Relaxed crystal structures

Ba3RuO5 (P4/mmm), relaxed in r2SCAN:
{"group": "P4/mmm", "cell": {"a": 6.234, "c": 3.61}, "sites": [["Ba", "1a", 0, 0, 0], ["Ba", "2f", 0, 0.5, 0], ["Ru", "1d", 0.5, 0.5, 0.5], ["O", "1c", 0.5, 0.5, 0], ["O", "4k", 0.2535, 0.2535, 0.5]]}

Ba3RuO5 (P4/ncc), relaxed in r2SCAN:
{"group": "P4/ncc", "origin": 1, "cell": {"a": 7.2, "c": 12.609}, "sites": [["Ru", "4b", 0, 0, 0], ["Ba", "8f", 0.1802, 0.1802, 0.25], ["Ba", "4c", 0, 0.5, 0.0112], ["O", "4c", 0, 0.5, 0.2102], ["O", "16g", 0.1479, -0.1123, 0.1063]]}

Ba3RuO5 (Immm), relaxed in r2SCAN:
{"group": "Immm", "cell": {"a": 3.964, "b": 6.1, "c": 12.431}, "sites": [["Ru", "2a", 0, 0, 0], ["Ba", "2c", 0.5, 0.5, 0], ["Ba", "4j", 0.5, 0, 0.2113], ["O", "8l", 0, 0.2351, 0.1173], ["O", "2b", 0.5, 0, 0]]}

Ba3RuO5 (P21/m), relaxed in r2SCAN:
{"group": "P2_1/m", "cell": {"a": 7.254, "b": 5.912, "c": 7.285, "beta": 76.95}, "sites": [["Ru", "2e", 0.1764, 0.25, 0.8708], ["O", "2a", 0, 0, 0], ["O", "4f", 0.3567, 0.0148, 0.744], ["O", "2e", 0.2965, 0.25, 0.0956], ["O", "2e", 0.0355, 0.25, 0.6515], ["Ba", "2e", 0.9368, 0.25, 0.3135], ["Ba", "2e", 0.6815, 0.25, 0.932], ["Ba", "2e", 0.3834, 0.25, 0.4229]]}

Ba3RuO5 (Pnma), relaxed in r2SCAN:
{"group": "Pnma", "cell": {"a": 13, "b": 6.228, "c": 7.934}, "sites": [["Ba", "4c", 0.9062, 0.25, 0.9331], ["Ba", "4c", 0.3076, 0.25, 0.1007], ["Ba", "4c", 0.0847, 0.25, 0.3749], ["Ru", "4c", 0.6507, 0.25, 0.7111], ["O", "8d", 0.4475, -0.0344, 0.2105], ["O", "8d", 0.2408, 0.5307, 0.3194], ["O", "4c", 0.0991, 0.25, 0.0387]]}

Ba3RuO5 (C2/m), relaxed in r2SCAN:
{"group": "C2/m", "cell": {"a": 14.112, "b": 3.977, "c": 12.366, "beta": 120.17}, "sites": [["Ru", "4i", 0.1193, 0, 0.181], ["O", "2a", 0, 0, 0], ["O", "4i", 0.6186, 0, 0.1774], ["O", "4i", 0.2323, 0, 0.3607], ["O", "4i", 0.2401, 0, 0.1327], ["O", "4i", 0.9981, 0, 0.2322], ["O", "2d", 0, 0.5, 0.5], ["Ba", "4i", 0.6122, 0, 0.9515], ["Ba", "4i", 0.8491, 0, 0.3125], ["Ba", "4i", 0.6144, 0, 0.3955]]}

Ba3RuO5 (Pnnm), relaxed in r2SCAN:
{"group": "Pnnm", "cell": {"a": 12.203, "b": 12.316, "c": 3.991}, "sites": [["Ru", "4g", 0.1261, 0.1121, 0], ["O", "2a", 0, 0, 0], ["O", "4g", 0.125, 0.1081, 0.5], ["O", "4g", 0.2465, 0.2219, 0], ["O", "4g", 0.0092, 0.2356, 0], ["O", "4g", 0.2328, 0.989, 0], ["O", "2d", 0, 0.5, 0.5], ["Ba", "4g", 0.8982, 0.1138, 0.5], ["Ba", "4g", 0.1253, 0.3286, 0.5], ["Ba", "4g", 0.3551, 0.097, 0.5]]}

Ba3RuO5 (P21/m), relaxed in r2SCAN:
{"group": "P2_1/m", "cell": {"a": 14.746, "b": 5.769, "c": 7.262, "beta": 76.75}, "sites": [["Ru", "2e", 0.0904, 0.25, 0.0345], ["Ru", "2e", 0.2745, 0.75, 0.0965], ["O", "2a", 0, 0, 0], ["O", "4f", 0.1789, -0.0004, 0.0704], ["O", "4f", 0.3688, 0.9825, 0.119], ["O", "2e", 0.1486, 0.25, 0.7408], ["O", "2e", 0.0373, 0.25, 0.3232], ["O", "2e", 0.3214, 0.75, 0.8099], ["O", "2e", 0.2225, 0.75, 0.3795], ["O", "2e", 0.4287, 0.25, 0.5131], ["Ba", "2e", 0.1387, 0.75, 0.7657], ["Ba", "2e", 0.0369, 0.75, 0.3025], ["Ba", "2e", 0.314, 0.25, 0.8381], ["Ba", "2e", 0.2216, 0.25, 0.3599], ["Ba", "2e", 0.5005, 0.75, 0.8408], ["Ba", "2e", 0.3949, 0.75, 0.4472]]}

Ba3RuO5 (C2/m), relaxed in r2SCAN:
{"group": "C2/m", "cell": {"a": 14.102, "b": 3.976, "c": 21.466, "beta": 85.5}, "sites": [["Ru", "2a", 0, 0, 0], ["Ru", "4i", 0.059, 0, 0.1801], ["Ru", "2d", 0, 0.5, 0.5], ["O", "2b", 0, 0.5, 0], ["O", "2c", 0, 0, 0.5], ["O", "4i", 0.0308, 0, 0.0895], ["O", "4i", 0.1457, 0, 0.9725], ["O", "4i", 0.56, 0, 0.1784], ["O", "4i", 0.0822, 0, 0.2703], ["O", "4i", 0.2029, 0, 0.1569], ["O", "4i", 0.9123, 0, 0.2063], ["O", "4i", 0.2803, 0, 0.3425], ["O", "4i", 0.52, 0, 0.592], ["O", "4i", 0.6454, 0, 0.4781], ["Ba", "4i", 0.6656, 0, 0.0636], ["Ba", "4i", 0.393, 0, 0.1138], ["Ba", "4i", 0.722, 0, 0.2451], ["Ba", "4i", 0.4464, 0, 0.287], ["Ba", "4i", 0.163, 0, 0.5688], ["Ba", "4i", 0.8881, 0, 0.6076]]}

Ba3RuO5 (Cmmm), relaxed in r2SCAN:
{"group": "Cmmm", "cell": {"a": 17.113, "b": 17.65, "c": 3.978}, "sites": [["Ru", "4g", 0.1161, 0, 0], ["Ru", "4j", 0, 0.3794, 0.5], ["O", "2a", 0, 0, 0], ["O", "2c", 0.5, 0, 0.5], ["O", "4h", 0.1127, 0, 0.5], ["O", "4g", 0.2346, 0, 0], ["O", "8p", 0.1175, 0.1195, 0], ["O", "4i", 0, 0.3806, 0], ["O", "4j", 0, 0.2668, 0.5], ["O", "8q", 0.1168, 0.3842, 0.5], ["O", "4f", 0.25, 0.25, 0.5], ["Ba", "4j", 0, 0.1111, 0.5], ["Ba", "8q", 0.2262, 0.1084, 0.5], ["Ba", "4g", 0.3932, 0, 0], ["Ba", "8p", 0.1222, 0.2729, 0]]}

Ba3RuO5 (Pnnm), no spin, relaxed in r2SCAN:
{"group": "Pnnm", "cell": {"a": 12.31, "b": 12.423, "c": 3.874}, "sites": [["Ru", "4g", 0.1239, 0.111, 0], ["O", "2a", 0, 0, 0], ["O", "4g", 0.1231, 0.1092, 0.5], ["O", "4g", 0.2453, 0.2217, 0], ["O", "4g", 0.0075, 0.2361, 0], ["O", "4g", 0.2336, 0.9881, 0], ["O", "2d", 0, 0.5, 0.5], ["Ba", "4g", 0.8955, 0.1159, 0.5], ["Ba", "4g", 0.1248, 0.3298, 0.5], ["Ba", "4g", 0.3553, 0.0967, 0.5]]}

Ba3RuO5 (P4/mmm), no spin, relaxed in r2SCAN:
{"group": "P4/mmm", "cell": {"a": 3.958, "c": 9.471}, "sites": [["Ru", "1a", 0, 0, 0], ["O", "2f", 0, 0.5, 0], ["O", "2g", 0, 0, 0.2189], ["Ba", "2h", 0.5, 0.5, 0.2075], ["Ba", "1b", 0, 0, 0.5], ["O", "1d", 0.5, 0.5, 0.5]]}
